Relaxed structures: Pm-3m Ba3SnO(100) on Cmc21 MoP2(021)

4 cells of Ba3SnO(100) on 5 of MoP2(021), with [001] along [51-2]; the film is strained by +2.6% and −2.5% in the plane and +0.1% along its normal. The learned potential PET-MAD placed the film on the substrate, for up to three pairs of terminations. DFT then relaxed up to 6 Å on each side of the interface, with the rest of the substrate held and the rest of the film rigid, and the same atoms of each slab alone.

The interface (36 Ba, 40 Mo, 12 O, 80 P and 12 Sn atoms), relaxed in r2SCAN+rVV10:
180
Lattice="-7.8892 -7.4944 0 7.8892 -7.4944 0 0 0 43.2" pbc="T T F"
P -4.73 -9.05 7.001
P -1.574 -9.05 7.001
P 1.581 -9.05 7.001
P 4.737 -9.05 7.001
P 0.003 -1.556 7.001
P -1.572 -11.208 7.117
P 1.584 -11.208 7.117
P -3.15 -3.713 7.117
P 0.006 -3.713 7.117
P 3.162 -3.713 7.117
P -6.309 -6.758 8.305
P -3.153 -6.758 8.305
P 0.003 -6.758 8.305
P 3.158 -6.758 8.305
P 6.314 -6.758 8.305
Mo 0.005 -12.405 8.574
Mo -4.729 -4.911 8.574
Mo -1.573 -4.911 8.574
Mo 1.583 -4.911 8.574
Mo 4.738 -4.911 8.574
Mo -3.154 -9.182 8.981
Mo 0.002 -9.182 8.981
Mo 3.158 -9.182 8.981
Mo -1.576 -1.688 8.981
Mo 1.58 -1.688 8.981
P -1.574 -10.93 9.791
P 1.582 -10.93 9.791
P -3.152 -3.436 9.791
P 0.004 -3.436 9.791
P 3.16 -3.436 9.791
P -4.734 -8.133 10.564
P -1.578 -8.133 10.564
P 1.577 -8.133 10.564
P 4.733 -8.133 10.564
P 0 -0.638 10.564
P -0.001 -13.486 10.811
P -4.735 -5.992 10.811
P -1.579 -5.992 10.811
P 1.576 -5.992 10.811
P 4.732 -5.992 10.811
P -1.578 -10.988 11.927
P 1.578 -10.988 11.927
P -3.156 -3.494 11.927
P 0 -3.494 11.927
P 3.156 -3.494 11.927
Mo -3.156 -9.086 12.259
Mo 0 -9.086 12.259
Mo 3.156 -9.086 12.259
Mo -1.578 -1.591 12.259
Mo 1.578 -1.591 12.259
Mo -1.578 -13.36 12.729
Mo 1.578 -13.36 12.729
Mo -3.156 -5.866 12.729
Mo 0 -5.866 12.729
Mo 3.156 -5.866 12.729
P -4.734 -7.617 13.498
P -1.578 -7.617 13.498
P 1.578 -7.617 13.498
P 4.734 -7.617 13.498
P 0 -0.123 13.498
P 0 -12.295 14.329
P -4.734 -4.801 14.329
P -1.578 -4.801 14.329
P 1.578 -4.801 14.329
P 4.734 -4.801 14.329
P -3.156 -10.152 14.525
P 0 -10.152 14.525
P 3.156 -10.152 14.525
P -1.578 -2.657 14.525
P 1.578 -2.657 14.525
P -4.734 -7.666 15.644
P -1.568 -7.666 15.647
P -0.01 -0.172 15.647
P 1.584 -7.655 15.657
P 4.727 -7.655 15.657
Mo 1.575 -13.252 15.967
Mo -1.575 -13.246 15.984
Mo -3.152 -5.757 15.967
Mo -0.003 -5.751 15.984
Mo 3.156 -5.748 16.004
Mo -4.734 -10.07 16.439
Mo -1.572 -10.067 16.437
Mo 1.581 -10.055 16.447
Mo 4.731 -10.055 16.447
Mo -0.005 -2.573 16.438
P 3.156 -11.805 17.25
P -3.155 -11.789 17.314
P -0.003 -11.79 17.275
P -1.575 -4.296 17.276
P 1.578 -4.295 17.314
P -6.301 -8.966 17.975
P -3.167 -8.965 17.974
P 0.035 -8.96 18
P 3.156 -8.96 18.032
P 6.277 -8.96 18.001
P -6.333 -6.834 18.196
P -3.134 -6.833 18.196
P -0.032 -6.832 18.254
P 3.156 -6.827 18.301
P 6.343 -6.832 18.254
P 3.156 -11.872 19.428
P -3.116 -11.863 19.534
P 0.058 -11.868 19.472
Mo -1.572 -9.885 19.535
P -1.635 -4.375 19.473
P 1.537 -4.369 19.534
Mo -0.007 -2.392 19.537
Mo -4.733 -9.953 19.589
Mo 1.614 -9.934 19.624
Mo 4.697 -9.934 19.625
Mo -4.733 -6.815 19.971
Mo 0.039 -14.287 20.107
Mo -1.616 -6.793 20.107
Mo 1.483 -6.785 20.12
Mo 4.829 -6.784 20.121
P -6.298 -8.518 20.86
P -3.168 -8.515 20.861
P -0.021 -8.501 20.905
P 6.333 -8.499 20.906
P 3.156 -8.407 20.906
Ba -0.951 -11.002 22.449
Ba -0.667 -3.507 22.461
Sn 3.178 -10.318 22.616
Ba -4.749 -6.25 22.552
Ba 3.149 -5.699 22.603
Sn -0.455 -6.763 22.748
Sn -4.735 -9.855 22.755
Sn 6.77 -6.762 22.754
Ba 1.258 -8.519 25.144
Ba -6.772 -8.463 25.234
Ba 5.069 -8.473 25.172
Ba -2.68 -8.416 25.221
O -4.755 -6.453 25.339
O -0.823 -10.384 25.39
O 3.139 -6.559 25.43
O -0.791 -2.894 25.396
Ba 1.132 -12.204 25.454
Ba -2.821 -4.65 25.457
Ba -2.788 -12.208 25.56
Ba 1.113 -4.769 25.564
Sn -0.811 -14.07 28.065
Sn -4.755 -10.323 28.065
Ba -0.814 -10.322 28.065
Sn 3.134 -10.323 28.065
Ba -4.758 -6.575 28.065
Sn -0.811 -6.575 28.065
Ba 3.131 -6.575 28.065
Ba -0.813 -2.828 28.065
Ba -2.784 -12.198 30.786
Ba 1.16 -12.196 30.786
O -0.812 -10.322 30.787
Ba -6.728 -8.451 30.786
Ba 1.161 -8.451 30.786
Ba -2.785 -8.449 30.786
Ba 5.104 -8.449 30.786
O -4.757 -6.575 30.787
O 3.132 -6.575 30.787
Ba -2.784 -4.704 30.786
Ba 1.16 -4.702 30.786
O -0.813 -2.828 30.787
Ba -0.819 -10.326 33.511
Ba -4.764 -6.579 33.511
Ba 3.125 -6.579 33.511
Ba -0.819 -2.832 33.511
Sn -0.81 -14.072 33.7
Sn -4.755 -10.325 33.7
Sn 3.134 -10.325 33.7
Sn -0.81 -6.578 33.7
O -0.806 -10.329 36.065
O -4.751 -6.581 36.065
O 3.138 -6.581 36.065
O -0.806 -2.834 36.065
Ba -2.786 -12.207 36.241
Ba 1.158 -12.201 36.236
Ba -6.731 -8.46 36.241
Ba -2.787 -8.454 36.236
Ba 1.158 -8.46 36.241
Ba 5.103 -8.454 36.236
Ba -2.786 -4.713 36.241
Ba 1.158 -4.707 36.236

The strained slab of Pm-3m Ba3SnO(100) alone (36 Ba, 12 O and 12 Sn atoms), relaxed in r2SCAN+rVV10:
60
Lattice="-7.8892 -7.4944 0 7.8892 -7.4944 0 0 0 26.88" pbc="T T F"
Ba -0.813 -10.382 6.599
Ba -4.757 -6.635 6.599
Ba 3.132 -6.635 6.599
Ba -0.813 -2.888 6.599
Sn -0.812 -14.13 7.105
Sn -4.757 -10.382 7.105
Sn 3.133 -10.382 7.105
Sn -0.812 -6.635 7.105
Ba -2.784 -12.256 9.419
Ba 1.16 -12.255 9.419
O -0.813 -10.382 9.352
Ba -6.729 -8.509 9.419
Ba -2.784 -8.508 9.419
Ba 1.16 -8.509 9.419
Ba 5.105 -8.508 9.419
O -4.757 -6.635 9.352
O 3.132 -6.635 9.352
Ba -2.784 -4.762 9.419
Ba 1.16 -4.761 9.419
O -0.813 -2.888 9.352
Sn -0.811 -14.13 12.151
Sn -4.755 -10.382 12.151
Ba -0.814 -10.382 12.151
Sn 3.134 -10.382 12.151
Ba -4.758 -6.635 12.151
Sn -0.811 -6.635 12.151
Ba 3.131 -6.635 12.151
Ba -0.814 -2.888 12.151
Ba -2.784 -12.258 14.872
Ba 1.159 -12.256 14.872
O -0.813 -10.382 14.873
Ba -6.728 -8.511 14.872
Ba -2.785 -8.509 14.872
Ba 1.161 -8.511 14.872
Ba 5.104 -8.509 14.872
O -4.757 -6.635 14.873
O 3.132 -6.635 14.873
Ba -2.784 -4.763 14.872
Ba 1.159 -4.761 14.872
O -0.813 -2.888 14.873
Ba -0.819 -10.386 17.596
Ba -4.764 -6.639 17.596
Ba 3.125 -6.639 17.596
Ba -0.819 -2.892 17.596
Sn -0.81 -14.132 17.785
Sn -4.755 -10.385 17.785
Sn 3.134 -10.385 17.785
Sn -0.81 -6.638 17.785
O -0.806 -10.388 20.151
O -4.751 -6.641 20.151
O 3.138 -6.641 20.151
O -0.806 -2.894 20.151
Ba -2.786 -12.267 20.327
Ba 1.158 -12.261 20.322
Ba -6.731 -8.52 20.327
Ba -2.787 -8.514 20.322
Ba 1.158 -8.52 20.327
Ba 5.102 -8.514 20.322
Ba -2.786 -4.772 20.327
Ba 1.158 -4.766 20.322

The interface (36 Ba, 40 Mo, 12 O, 80 P and 12 Sn atoms), relaxed in r2SCAN+rVV10:
180
Lattice="-7.8892 -7.4944 0 7.8892 -7.4944 0 0 0 43.2" pbc="T T F"
P -4.73 -9.05 6.513
P -1.574 -9.05 6.513
P 1.581 -9.05 6.513
P 4.737 -9.05 6.513
P 0.003 -1.556 6.513
P -1.572 -11.208 6.63
P 1.584 -11.208 6.63
P -3.15 -3.713 6.63
P 0.006 -3.713 6.63
P 3.162 -3.713 6.63
P -6.309 -6.758 7.817
P -3.153 -6.758 7.817
P 0.003 -6.758 7.817
P 3.158 -6.758 7.817
P 6.314 -6.758 7.817
Mo 0.005 -12.405 8.086
Mo -4.729 -4.911 8.086
Mo -1.573 -4.911 8.086
Mo 1.583 -4.911 8.086
Mo 4.738 -4.911 8.086
Mo -3.154 -9.182 8.493
Mo 0.002 -9.182 8.493
Mo 3.158 -9.182 8.493
Mo -1.576 -1.688 8.493
Mo 1.58 -1.688 8.493
P -1.574 -10.93 9.304
P 1.582 -10.93 9.304
P -3.152 -3.436 9.304
P 0.004 -3.436 9.304
P 3.16 -3.436 9.304
P -4.734 -8.133 10.077
P -1.578 -8.133 10.077
P 1.577 -8.133 10.077
P 4.733 -8.133 10.077
P 0 -0.638 10.077
P -0.001 -13.486 10.323
P -4.735 -5.992 10.323
P -1.579 -5.992 10.323
P 1.576 -5.992 10.323
P 4.732 -5.992 10.323
P -1.578 -10.988 11.44
P 1.578 -10.988 11.44
P -3.156 -3.494 11.44
P 0 -3.494 11.44
P 3.156 -3.494 11.44
Mo -3.156 -9.086 11.771
Mo 0 -9.086 11.771
Mo 3.156 -9.086 11.771
Mo -1.578 -1.591 11.771
Mo 1.578 -1.591 11.771
Mo -1.578 -13.36 12.242
Mo 1.578 -13.36 12.242
Mo -3.156 -5.866 12.242
Mo 0 -5.866 12.242
Mo 3.156 -5.866 12.242
P -4.734 -7.617 13.011
P -1.578 -7.617 13.011
P 1.578 -7.617 13.011
P 4.734 -7.617 13.011
P 0 -0.123 13.011
P 0 -12.295 13.841
P -4.734 -4.801 13.841
P -1.578 -4.801 13.841
P 1.578 -4.801 13.841
P 4.734 -4.801 13.841
P -3.156 -10.152 14.037
P 0 -10.152 14.037
P 3.156 -10.152 14.037
P -1.578 -2.657 14.037
P 1.578 -2.657 14.037
P -4.735 -7.651 15.166
P -1.581 -7.655 15.163
P 1.575 -7.656 15.161
P 4.739 -7.653 15.16
P 0.004 -0.156 15.164
Mo -1.576 -13.237 15.498
Mo 1.579 -13.236 15.508
Mo -3.158 -5.745 15.504
Mo -0.001 -5.747 15.491
Mo 3.157 -5.748 15.491
Mo 4.732 -10.053 15.946
Mo -4.732 -10.048 15.947
Mo 0.002 -2.556 15.944
Mo -1.577 -10.055 15.953
Mo 1.578 -10.055 15.952
P -3.154 -11.783 16.79
P 0.01 -11.776 16.823
P 3.154 -11.783 16.82
P -1.585 -4.286 16.791
P 1.579 -4.286 16.78
P -6.303 -8.932 17.491
P -3.154 -8.94 17.501
P -0.014 -8.937 17.495
P 3.155 -8.94 17.479
P 6.321 -8.924 17.471
P 3.159 -6.814 17.75
P -6.311 -6.802 17.795
P -3.152 -6.81 17.791
P -0.002 -6.805 17.765
P 6.316 -6.792 17.775
P -3.166 -11.839 18.988
P -0.035 -11.842 19.046
P 3.166 -11.833 19.043
Mo 4.745 -9.89 19.043
P -1.539 -4.364 18.987
P 1.582 -4.359 18.973
Mo -0.002 -2.409 19.034
Mo -4.734 -9.896 19.072
Mo -1.579 -9.883 19.083
Mo 1.576 -9.879 19.061
Mo -0.013 -14.268 19.641
Mo -4.727 -6.766 19.63
Mo -1.547 -6.779 19.627
Mo 1.586 -6.778 19.583
Mo 4.707 -6.771 19.589
P 6.3 -8.456 20.292
P -6.321 -8.496 20.367
P -3.19 -8.481 20.412
P 3.194 -8.508 20.423
P 0.033 -8.428 20.375
Ba 1.431 -11.535 22.139
Ba -2.558 -4.176 22.158
Ba -2.455 -11.698 22.263
Ba 1.323 -3.908 22.272
Ba 1.891 -7.664 23.134
O -4.482 -5.673 23.061
O -0.482 -10.117 23.199
Ba -1.916 -8.053 23.186
O 3.812 -6.014 23.192
O -0.551 -2.638 23.176
Ba 5.672 -7.992 23.253
Ba -5.997 -7.654 23.278
Ba -0.158 -10.094 25.617
Ba 3.722 -5.663 25.632
Ba -4.135 -5.634 25.552
Ba -0.27 -2.545 25.601
Sn -4.192 -9.606 25.715
Sn -0.263 -13.614 25.8
Sn 3.643 -9.608 25.811
Sn -0.222 -6.08 25.773
Ba -2.223 -11.603 28.41
Ba 1.72 -11.601 28.41
O -0.252 -9.727 28.411
Ba -6.168 -7.856 28.41
Ba -2.224 -7.854 28.41
Ba 1.722 -7.856 28.41
Ba 5.665 -7.854 28.41
O -4.197 -5.98 28.411
O 3.693 -5.98 28.411
Ba -2.223 -4.109 28.41
Ba 1.72 -4.107 28.41
O -0.252 -2.233 28.411
Sn -0.25 -13.475 31.133
Sn -4.195 -9.727 31.133
Ba -0.253 -9.727 31.133
Sn 3.694 -9.727 31.133
Ba -4.198 -5.98 31.133
Sn -0.25 -5.98 31.133
Ba 3.692 -5.98 31.133
Ba -0.253 -2.233 31.133
Ba -2.221 -11.6 33.833
Ba 1.726 -11.596 33.836
Ba -6.166 -7.853 33.833
Ba 1.723 -7.853 33.833
Ba -2.218 -7.849 33.836
Ba 5.671 -7.849 33.836
Ba -2.221 -4.105 33.833
Ba 1.727 -4.102 33.836
O -0.253 -9.721 33.984
O -4.198 -5.974 33.984
O 3.691 -5.974 33.984
O -0.253 -2.227 33.984
Sn -0.252 -13.473 36.252
Sn -4.196 -9.725 36.252
Sn 3.693 -9.725 36.252
Sn -0.252 -5.978 36.252
Ba -0.253 -9.727 36.724
Ba -4.197 -5.98 36.724
Ba 3.692 -5.98 36.724
Ba -0.252 -2.233 36.724

The strained slab of Pm-3m Ba3SnO(100) alone (36 Ba, 12 O and 12 Sn atoms), relaxed in r2SCAN+rVV10:
60
Lattice="-7.8892 -7.4944 0 7.8892 -7.4944 0 0 0 26.88" pbc="T T F"
Ba -2.257 -11.307 6.509
Ba 1.685 -11.306 6.513
Ba -6.202 -7.559 6.509
Ba -2.259 -7.558 6.513
Ba 1.688 -7.559 6.509
Ba 5.63 -7.558 6.513
Ba -2.257 -3.812 6.509
Ba 1.685 -3.811 6.513
O -0.286 -9.434 6.721
O -4.231 -5.687 6.721
O 3.658 -5.687 6.721
O -0.286 -1.94 6.721
Sn -0.285 -13.179 9.155
Sn -4.23 -9.431 9.155
Sn 3.659 -9.431 9.155
Sn -0.285 -5.684 9.155
Ba -0.288 -9.431 9.287
Ba -4.232 -5.684 9.287
Ba 3.657 -5.684 9.287
Ba -0.288 -1.936 9.287
Ba -2.257 -11.305 12.01
Ba 1.686 -11.303 12.01
O -0.286 -9.429 12.011
Ba -6.202 -7.558 12.01
Ba -2.259 -7.556 12.01
Ba 1.687 -7.558 12.01
Ba 5.63 -7.556 12.01
O -4.231 -5.682 12.011
O 3.658 -5.682 12.011
Ba -2.257 -3.81 12.01
Ba 1.686 -3.808 12.01
O -0.286 -1.935 12.011
Sn -0.284 -13.176 14.732
Sn -4.229 -9.429 14.732
Ba -0.287 -9.429 14.732
Sn 3.66 -9.429 14.732
Ba -4.232 -5.682 14.732
Sn -0.284 -5.682 14.732
Ba 3.657 -5.682 14.732
Ba -0.287 -1.934 14.732
Ba -2.256 -11.302 17.433
Ba 1.692 -11.298 17.436
Ba -6.2 -7.554 17.433
Ba -2.252 -7.551 17.436
Ba 1.689 -7.554 17.433
Ba 5.637 -7.551 17.436
Ba -2.256 -3.807 17.433
Ba 1.692 -3.803 17.436
O -0.287 -9.423 17.584
O -4.232 -5.676 17.584
O 3.657 -5.676 17.584
O -0.287 -1.928 17.584
Sn -0.286 -13.174 19.852
Sn -4.231 -9.427 19.852
Sn 3.659 -9.427 19.852
Sn -0.286 -5.68 19.852
Ba -0.287 -9.429 20.323
Ba -4.231 -5.682 20.323
Ba 3.658 -5.682 20.323
Ba -0.287 -1.934 20.323
